Ba2Cu2HfSe5 (C2/m)

Ba2Cu2HfSe5 was derived from Ba2Cu2HfS5 (C2/m; itself a constructed crystal) by replacing S by Se.

Structure relaxed by r2SCAN in our DFT code. Also run on that structure: the hybrid HSE06 (VASP). Relaxed separately: PBEsol (our DFT code) and the machine-learned potential MACE-MPA-0.

Computing times, on virtual CPUs of a shared Intel Xeon server
Method | k-points | One run
r2SCAN (our DFT code) | 6×6×6 | 2.4 min on 2 CPUs
PBEsol (our DFT code) | 6×6×6 | 3 min on 1 CPU
HSE06 (VASP) | 4×4×4 | not given
HISS (our DFT code) | 4×4×4 | 2 min on 4 CPUs
MACE-MPA-0 | n/a | under 1 s on 1 CPU
One run is the wall time to compute the 10-atom cell from scratch, at fixed geometry with those k-points, plus any analysis of its bands, orbitals and charges, which differs between methods. Semilocal runs correct the energies, forces and stresses of HISS (our DFT code) for a coarse k-mesh, and a single run's time leaves them out.

data_Ba2Cu2HfSe5
_symmetry_space_group_name_H-M 'C2/m'
_symmetry_Int_Tables_number 12
_cell_length_a 14.127
_cell_length_b 4.115
_cell_length_c 9.59
_cell_angle_alpha 90
_cell_angle_beta 115.74
_cell_angle_gamma 90
loop_
_atom_site_label
_atom_site_fract_x
_atom_site_fract_y
_atom_site_fract_z
Se1 0 0.5 0.5
Se2 0.1445 0 0.297
Se3 0.3877 0 0.0515
Cu1 0.5501 0 0.2859
Ba1 0.1757 0 0.7022
Hf1 0 0 0

Band gap (eV): r2SCAN gives 0.28, HSE06 gives 0.83, PBEsol gives 0.00
Formation energy (eV/atom): r2SCAN gives −1.500, PBEsol gives −1.303, MACE-MPA-0 gives −1.293
Volume per atom (Å³): r2SCAN gives 25.10, PBEsol gives 23.92, MACE-MPA-0 gives 25.84
Bulk modulus (GPa): PBEsol gives 52, MACE-MPA-0 gives 45
Shear modulus (GPa): PBEsol gives 27, MACE-MPA-0 gives 22
Debye temperature from elasticity (K): PBEsol gives 231, MACE-MPA-0 gives 210

The hybrid HISS in our DFT code disagrees on the band gap, giving 1.17 eV.

At 0 K, r2SCAN finds no imaginary vibration at the zone centre.